Relaxed structures: YAs on Ga2AsP(001)

The contact is strained to fit the semiconductor's face, in one or more orientations, and the learned potential PET-MAD chose the terminations. DFT then relaxed each cell, with the semiconductor's middle held.

A periodic cell with two interfaces (As36Ga35P16Y16), relaxed in r2SCAN:
103
Lattice="7.8608 0 0 0 7.8615 0 1.968 -1.9658 37.154" pbc="T T T"
As 3.93 1.965 1.39
As 7.861 1.965 1.39
As 3.93 5.896 1.39
As 7.861 5.896 1.39
Ga 1.965 1.965 2.83
Ga 5.896 1.965 2.83
Ga 1.965 5.896 2.83
Ga 5.896 5.896 2.83
P 1.965 0 4.172
P 5.896 0 4.172
P 1.965 3.931 4.172
P 5.896 3.931 4.172
Ga 3.93 0 5.513
Ga 7.861 0 5.513
Ga 3.93 3.931 5.513
Ga 7.861 3.931 5.513
As 3.983 1.966 6.955
As 7.806 1.966 6.955
As 3.951 5.896 6.954
As 7.838 5.896 6.954
Ga 1.964 1.965 8.284
Ga 1.964 5.896 8.352
Ga 5.894 5.896 8.447
Ga 5.894 1.966 8.518
P 1.963 0.038 9.62
P 1.963 3.893 9.62
P 5.893 -0.043 9.864
P 5.893 3.974 9.864
Ga 3.814 -0.019 11.098
Ga 7.973 -0.019 11.098
Ga 3.813 3.949 11.098
Ga 7.972 3.949 11.098
As 0.708 5.896 12.496
As 3.217 5.896 12.496
As 3.607 1.965 12.558
As 8.177 1.965 12.558
Ga 5.892 1.966 13.216
As 5.893 0.033 15.344
As 5.893 3.903 15.341
Y 3.903 5.899 15.378
Y 7.882 5.899 15.378
As 1.962 -0.009 15.608
Y 3.863 1.968 15.561
Y 7.922 1.968 15.56
As 1.962 3.945 15.608
Y 5.892 0.007 18.389
Y 5.892 3.931 18.388
As 3.941 5.9 18.446
As 7.844 5.899 18.445
Y 1.961 -0.003 18.465
As 3.931 1.969 18.518
As 7.853 1.969 18.518
Y 1.962 3.941 18.465
As 1.961 0.014 21.446
As 5.892 0.016 21.42
Y 3.929 1.969 21.413
Y 7.854 1.969 21.413
As 1.961 3.923 21.446
As 5.892 3.921 21.42
Y 3.932 5.899 21.38
Y 7.852 5.899 21.38
Y 5.893 -0.067 24.339
Y 5.894 4.002 24.339
As 3.93 5.898 24.309
As 7.857 5.898 24.309
Y 1.963 -0.069 24.358
Y 1.963 4.004 24.358
As 3.929 1.967 24.683
As 7.859 1.967 24.683
Ga 1.976 1.967 26.723
Ga 5.907 1.967 26.713
As 1.968 -0.313 27.378
As 5.899 -0.314 27.372
As 1.969 4.247 27.379
As 5.899 4.247 27.372
Ga 3.937 -0.024 28.841
Ga 7.862 -0.024 28.841
Ga 3.937 3.955 28.842
Ga 7.862 3.955 28.842
P 3.933 1.965 30.177
P 7.863 1.965 30.177
P 3.934 5.896 30.224
P 7.863 5.896 30.224
Ga 1.968 1.965 31.544
Ga 5.898 1.965 31.544
Ga 1.968 5.896 31.544
Ga 5.898 5.896 31.544
As 1.968 0 32.983
As 5.898 0 32.983
As 1.968 3.93 32.983
As 5.898 3.93 32.983
Ga 3.933 0 34.423
Ga 7.864 0 34.423
Ga 3.933 3.93 34.423
Ga 7.864 3.93 34.423
P 3.933 1.965 35.764
P 7.864 1.965 35.764
P 3.933 5.896 35.764
P 7.864 5.896 35.764
Ga 1.968 1.965 37.105
Ga 5.898 1.965 37.105
Ga 1.968 5.896 37.105
Ga 5.898 5.896 37.105

A periodic cell with two interfaces (As58Ga63P30Y25), relaxed in r2SCAN:
176
Lattice="0 7.8615 0 -11.7912 0 0 -1.9684 -1.9642 43.1018" pbc="T T T"
As -11.791 1.965 1.39
As -7.861 1.965 1.39
As -3.93 1.965 1.39
As -11.791 5.896 1.39
As -7.861 5.896 1.39
As -3.93 5.896 1.39
Ga -9.826 1.965 2.83
Ga -5.896 1.965 2.83
Ga -1.965 1.965 2.83
Ga -9.826 5.896 2.83
Ga -5.896 5.896 2.83
Ga -1.965 5.896 2.83
P -9.826 0 4.172
P -5.896 0 4.172
P -1.965 0 4.172
P -9.826 3.931 4.172
P -5.896 3.931 4.172
P -1.965 3.931 4.172
Ga -11.791 0 5.513
Ga -7.861 0 5.513
Ga -3.93 0 5.513
Ga -11.791 3.931 5.513
Ga -7.861 3.931 5.513
Ga -3.93 3.931 5.513
As -7.898 1.967 6.942
As -3.894 1.967 6.942
As -7.898 5.895 6.942
As -3.894 5.895 6.942
As -11.792 1.967 6.976
As -11.792 5.894 6.976
Ga -5.896 1.966 8.297
Ga -5.896 5.896 8.297
Ga -9.837 1.968 8.439
Ga -1.955 1.968 8.44
Ga -9.837 5.895 8.439
Ga -1.955 5.895 8.44
P -5.896 0.001 9.586
P -5.896 3.932 9.59
P -9.818 0.001 9.798
P -1.975 0.001 9.799
P -9.816 3.931 9.816
P -1.976 3.932 9.817
Ga -7.759 0.001 11.022
Ga -4.034 0.001 11.022
Ga -7.748 3.932 11.039
Ga -4.045 3.932 11.04
Ga -11.792 0.001 11.152
Ga -11.792 3.932 11.174
As -7.543 1.956 12.484
As -4.249 1.957 12.485
As -7.543 5.907 12.484
As -4.249 5.907 12.484
As -11.791 1.95 12.682
As -11.791 5.913 12.682
Ga -9.553 2.045 13.774
Ga -2.238 2.045 13.774
Ga -9.553 5.819 13.774
Ga -2.238 5.82 13.773
Y -5.896 3.932 14.544
Y -5.896 0.001 14.592
As -8.931 0.001 15.099
As -2.86 0.002 15.098
As -8.853 3.932 15.138
As -2.937 3.932 15.138
Y -11.791 0.002 15.33
As -5.896 1.958 16.793
As -5.896 5.906 16.793
As -11.791 1.999 17.2
Y -8.914 1.977 17.199
Y -2.877 1.977 17.199
As -11.791 5.865 17.2
Y -8.914 5.888 17.199
Y -2.877 5.888 17.199
Y -5.895 0.002 19.022
Y -5.895 3.932 19.024
As -8.827 0.002 19.245
As -2.964 0.002 19.245
As -8.835 3.932 19.239
As -2.956 3.932 19.239
Y -11.791 0.001 19.283
Y -11.791 3.932 19.274
As -5.895 1.978 21.149
As -5.895 5.887 21.149
Y -8.841 1.965 21.321
Y -2.95 1.965 21.321
Y -8.841 5.9 21.321
Y -2.949 5.9 21.321
As -11.791 1.964 21.369
As -11.791 5.9 21.369
Y -5.895 0.001 23.257
Y -5.895 3.932 23.271
As -8.855 0.002 23.412
As -2.936 0.002 23.412
Y -11.791 3.932 23.45
As -8.862 3.932 23.402
As -2.929 3.932 23.402
Y -11.791 0.001 23.509
As -5.896 1.858 25.341
As -5.896 6.005 25.341
Y -8.859 1.961 25.504
Y -2.933 1.961 25.504
Y -8.859 5.904 25.503
Y -2.933 5.903 25.503
As -11.792 2.022 25.628
As -11.791 5.843 25.628
Y -5.895 3.93 27.013
As -9.733 0.001 27.598
As -2.061 0.001 27.598
As -8.773 3.933 27.584
As -3.019 3.933 27.585
Y -11.791 3.932 27.913
Ga -11.792 0.001 29.102
Ga -8.203 0.003 29.433
Ga -3.594 0.002 29.432
Ga -7.312 3.932 29.576
Ga -4.482 3.932 29.576
P -11.793 2.063 30.291
P -11.793 5.8 30.291
P -7.807 1.929 30.719
P -3.989 1.928 30.719
P -7.807 5.936 30.718
P -3.988 5.936 30.718
Ga -9.953 1.973 31.822
Ga -1.842 1.973 31.822
Ga -9.953 5.89 31.821
Ga -1.842 5.889 31.821
Ga -5.898 1.867 32.105
Ga -5.898 5.996 32.104
As -9.875 0.001 33.298
As -1.921 0 33.298
As -9.858 3.932 33.298
As -1.938 3.931 33.298
As -5.898 3.932 33.404
As -5.898 0.001 33.58
Ga -11.794 0.001 34.788
Ga -7.956 0.001 34.831
Ga -3.841 0.001 34.831
Ga -11.794 3.931 34.784
Ga -7.9 3.932 34.784
Ga -3.896 3.931 34.784
P -11.794 1.965 36.14
P -11.794 5.898 36.14
P -7.887 1.976 36.15
P -3.91 1.976 36.15
P -7.887 5.887 36.15
P -3.911 5.887 36.15
Ga -9.829 1.967 37.492
Ga -5.899 1.967 37.492
Ga -1.968 1.967 37.492
Ga -9.829 5.897 37.492
Ga -5.899 5.897 37.492
Ga -1.968 5.897 37.492
As -9.829 0.001 38.931
As -5.899 0.001 38.931
As -1.968 0.001 38.931
As -9.829 3.932 38.931
As -5.899 3.932 38.931
As -1.968 3.932 38.931
Ga -11.794 0.001 40.371
Ga -7.864 0.001 40.371
Ga -3.934 0.001 40.371
Ga -11.794 3.932 40.371
Ga -7.864 3.932 40.371
Ga -3.934 3.932 40.371
P -11.794 1.967 41.712
P -7.864 1.967 41.712
P -3.934 1.967 41.712
P -11.794 5.897 41.712
P -7.864 5.897 41.712
P -3.934 5.897 41.712
Ga -9.829 1.967 43.053
Ga -5.899 1.967 43.053
Ga -1.968 1.967 43.053
Ga -9.829 5.897 43.053
Ga -5.899 5.897 43.053
Ga -1.968 5.897 43.053

A periodic cell with two interfaces (As50Ga48P20Y25), relaxed in r2SCAN:
143
Lattice="-7.8608 3.9307 0 -3.9304 -7.8615 0 -2.7399 0.4062 41.3169" pbc="T T T"
As -7.861 -5.896 1.39
As -3.93 -5.896 1.39
As -7.861 -1.965 1.39
As -3.93 -1.965 1.39
As -7.861 1.965 1.39
Ga -5.896 -5.896 2.83
Ga -9.826 -1.965 2.83
Ga -5.896 -1.965 2.83
Ga -1.965 -1.965 2.83
Ga -5.896 1.965 2.83
P -9.826 -3.931 4.172
P -5.896 -3.931 4.172
P -9.826 0 4.172
P -5.896 0 4.172
P -1.965 0 4.172
Ga -11.791 -3.931 5.513
Ga -7.861 -3.931 5.513
Ga -3.93 -3.931 5.513
Ga -7.861 0 5.513
Ga -3.93 0 5.513
As -7.869 -5.893 6.939
As -7.852 -1.968 6.939
As -3.93 -5.896 6.959
As -3.948 -1.973 6.955
As -7.844 1.973 6.954
Ga -5.916 -5.872 8.377
Ga -9.806 -1.987 8.377
Ga -5.914 -1.959 8.41
Ga -1.966 -1.964 8.364
Ga -5.878 1.96 8.409
P -9.821 -3.939 9.747
P -5.9 -3.921 9.748
P -9.73 -0.013 9.683
P -2.061 0.016 9.684
P -5.896 0.001 9.774
Ga -11.889 -3.984 10.951
Ga -3.831 -3.873 10.951
Ga -7.862 -3.929 11.139
Ga -3.965 -0.049 11.155
Ga -7.827 0.052 11.156
As -3.929 -5.893 12.267
As -3.699 -2.039 12.523
As -8.091 2.044 12.523
As -7.961 -5.912 12.669
As -7.767 -1.946 12.666
Ga -5.804 -5.419 13.714
Ga -9.919 -2.436 13.725
Ga -10.088 -5.082 13.761
Ga -5.64 -2.768 13.752
Y -9.823 1.971 14.93
As -5.488 -7.052 15.772
As -10.223 -0.8 15.775
As -4.688 -1.593 15.939
As -7.099 1.608 15.95
Y -7.467 -1.19 16.122
Y -4.317 1.209 16.1
As -7.857 -3.922 16.288
Y -5.107 -4.315 16.383
Y -10.605 -3.535 16.404
As -7.452 -1.157 19.036
As -4.322 1.173 19.011
As -9.816 1.969 18.99
Y -5.517 -7.097 19.13
Y -4.688 -1.571 19.061
Y -10.186 -0.756 19.145
Y -7.086 1.585 19.094
As -5.083 -4.335 19.161
Y -7.854 -3.921 19.159
As -10.623 -3.515 19.199
As -5.499 -7.075 22.045
Y -5.099 -4.318 22.046
As -4.709 -1.566 21.998
Y -7.457 -1.167 22.046
Y -4.321 1.186 21.987
As -7.066 1.578 22.046
Y -9.816 1.967 22.025
As -7.854 -3.919 22.078
Y -10.605 -3.532 22.124
As -10.205 -0.779 22.064
As -5.116 -4.338 24.93
Y -4.707 -1.565 24.922
As -4.3 1.204 24.903
Y -5.473 -7.094 24.961
Y -7.878 -3.899 24.987
Y -10.214 -0.797 25.011
Y -7.061 1.596 24.999
As -9.803 1.963 25.044
As -10.607 -3.531 25.136
As -7.471 -1.163 25.055
Y -5.092 -4.315 27.709
Y -4.317 1.182 27.693
As -4.705 -1.565 27.798
Y -7.436 -1.173 27.97
Y -9.833 1.974 27.962
As -10.233 -0.803 28.148
As -7.035 1.606 28.141
As -7.83 -3.932 28.315
As -13.373 -3.131 28.316
Y -10.6 -3.53 29.154
Ga -11.405 0.151 30.339
Ga -5.864 0.658 30.332
Ga -6.196 -3.617 30.377
Ga -3.215 0.494 30.37
As -6.682 -1.464 31.431
As -10.591 2.274 31.433
As -10.532 -5.267 31.564
As -10.669 -1.789 31.565
As -6.671 -5.494 31.821
Ga -8.683 -1.517 32.938
Ga -8.59 2.326 32.938
Ga -4.706 -1.561 32.971
Ga -8.696 -5.401 33.131
Ga -12.506 -1.652 33.131
P -8.636 0.405 34.333
P -12.575 -3.617 34.394
P -4.699 -3.528 34.356
P -8.626 -3.436 34.394
P -4.711 0.407 34.356
Ga -10.601 -3.525 35.707
Ga -6.67 -3.525 35.707
Ga -10.601 0.406 35.707
Ga -6.67 0.406 35.707
Ga -2.74 0.406 35.707
As -6.67 -5.49 37.146
As -10.601 -1.559 37.146
As -6.67 -1.559 37.146
As -10.601 2.372 37.146
As -6.67 2.372 37.146
Ga -8.635 -5.49 38.586
Ga -12.566 -1.559 38.586
Ga -8.635 -1.559 38.586
Ga -4.705 -1.559 38.586
Ga -8.635 2.372 38.586
P -12.566 -3.525 39.927
P -8.635 -3.525 39.927
P -4.705 -3.525 39.927
P -8.635 0.406 39.927
P -4.705 0.406 39.927
Ga -10.601 -3.525 41.268
Ga -6.67 -3.525 41.268
Ga -10.601 0.406 41.268
Ga -6.67 0.406 41.268
Ga -2.74 0.406 41.268

A periodic cell with two interfaces (As56Ga52P24Y26), relaxed in r2SCAN:
158
Lattice="3.9304 3.9307 0 -11.7912 11.7922 0 -0.513 -1.7238 39.0264" pbc="T T T"
As 0 1.965 1.39
As -3.93 5.896 1.39
As 0 5.896 1.39
As -7.861 9.827 1.39
As -3.93 9.827 1.39
As -7.861 13.758 1.39
Ga -1.965 1.965 2.83
Ga 1.965 1.965 2.83
Ga -5.896 5.896 2.83
Ga -1.965 5.896 2.83
Ga -9.826 9.827 2.83
Ga -5.896 9.827 2.83
P -1.965 3.931 4.172
P 1.965 3.931 4.172
P -5.896 7.861 4.172
P -1.965 7.861 4.172
P -9.826 11.792 4.172
P -5.896 11.792 4.172
Ga 0 0 5.513
Ga -3.93 3.931 5.513
Ga 0 3.931 5.513
Ga -7.861 7.862 5.513
Ga -3.93 7.861 5.513
Ga -7.861 11.792 5.513
As -0.04 1.975 6.931
As -0.06 5.903 6.941
As -7.797 9.823 6.941
As -7.853 13.737 6.935
As -3.959 5.889 6.978
As -3.897 9.831 6.982
Ga 1.939 1.976 8.318
Ga -2.026 2.084 8.347
Ga -9.778 9.736 8.304
Ga -2.007 5.867 8.434
Ga -5.849 9.827 8.426
Ga -5.892 5.839 8.496
P 1.893 4.005 9.559
P -9.842 11.699 9.577
P -2.065 3.941 9.831
P -1.987 7.764 9.835
P -5.846 7.893 9.784
P -5.835 11.815 9.801
Ga -0.067 -0.107 10.799
Ga -7.931 11.744 10.948
Ga -0.014 4.18 11.015
Ga -7.754 7.839 11.181
Ga -3.938 7.754 11.243
Ga -4.032 3.822 11.349
As 0.623 1.943 12.071
As -8.655 13.811 12.28
As -3.278 9.781 12.615
As -7.347 9.954 12.56
As -0.003 5.777 12.764
As -4.658 5.868 12.796
Y 1.765 3.939 14.215
As -9.097 10.466 14.178
Y -7.056 12.411 14.251
As -0.043 1.799 14.365
Ga -4.534 8.989 14.723
Y -4.533 6.236 16.052
As -2.489 8.133 16.055
Y -7.383 9.087 16.166
As -5.416 11.056 16.176
As -8.383 14.004 16.235
As 0.492 5.213 16.347
Y -10.322 12.012 16.277
Y -1.447 3.224 16.361
As -3.038 4.745 18.165
Y -1.063 6.697 18.179
As -5.919 7.616 18.209
Y -3.934 9.572 18.21
As -0.006 1.722 18.307
Y 1.952 3.696 18.311
As -8.845 10.528 18.283
Y -6.897 12.503 18.294
Y -1.528 3.246 20.345
Y -4.465 6.16 20.32
As -2.497 8.123 20.332
Y -7.38 9.052 20.338
As -5.416 11.021 20.347
As 0.436 5.211 20.351
Y -10.326 12.021 20.363
As -8.365 13.992 20.381
As -0.044 1.77 22.372
Y 1.925 3.731 22.387
As -2.988 4.72 22.378
Y -1.02 6.683 22.405
As -5.923 7.578 22.396
Y -3.958 9.543 22.419
As -8.853 10.512 22.396
Y -6.895 12.485 22.405
Y -10.35 12.041 24.382
Y -1.511 3.317 24.471
As 0.499 5.25 24.535
Y -4.452 6.146 24.527
Y -7.393 8.974 24.486
As -8.385 14.007 24.496
As -2.486 8.111 24.593
As -5.473 10.971 24.55
As 0.093 1.809 26.286
As -9.007 10.484 26.295
Y 2.018 3.786 26.494
As -2.89 4.755 26.527
As -6.006 7.531 26.537
Y -7.002 12.44 26.502
Y -0.931 6.683 26.641
Y -4.037 9.536 26.652
Ga -4.446 6.14 28.045
Ga -0.417 2.223 28.567
Ga -8.475 10.054 28.568
As -0.425 4.501 29.172
As -8.462 7.776 29.176
As -0.621 -0.018 29.3
As -4.589 4.035 29.278
As -4.298 8.241 29.282
As -8.265 12.292 29.308
Ga -2.501 4.229 30.61
Ga -6.386 8.046 30.612
Ga -10.34 12.033 30.694
Ga 1.412 4.204 30.805
Ga -6.367 12.002 30.809
Ga -2.477 8.103 30.851
P 1.426 2.195 32.08
P -2.466 2.274 32.059
P -2.486 6.108 32.096
P -6.4 6.167 32.096
P -6.42 10.001 32.061
P -10.313 10.081 32.081
Ga -0.513 2.207 33.417
Ga -4.443 6.138 33.417
Ga -0.513 6.138 33.417
Ga -8.374 10.068 33.417
Ga -4.443 10.068 33.417
Ga -8.374 13.999 33.417
As -0.513 0.242 34.855
As -4.443 4.172 34.855
As -0.513 4.172 34.855
As -8.374 8.103 34.855
As -4.443 8.103 34.855
As -8.374 12.034 34.855
Ga -2.478 4.172 36.295
Ga 1.452 4.172 36.295
Ga -6.409 8.103 36.295
Ga -2.478 8.103 36.295
Ga -10.339 12.034 36.295
Ga -6.409 12.034 36.295
P -2.478 2.207 37.637
P 1.452 2.207 37.637
P -6.409 6.138 37.637
P -2.478 6.138 37.637
P -10.339 10.068 37.637
P -6.409 10.068 37.637
Ga -0.513 2.207 38.978
Ga 3.417 2.207 38.978
Ga -4.443 6.138 38.978
Ga -0.513 6.138 38.978
Ga -8.374 10.068 38.978
Ga -4.443 10.068 38.978
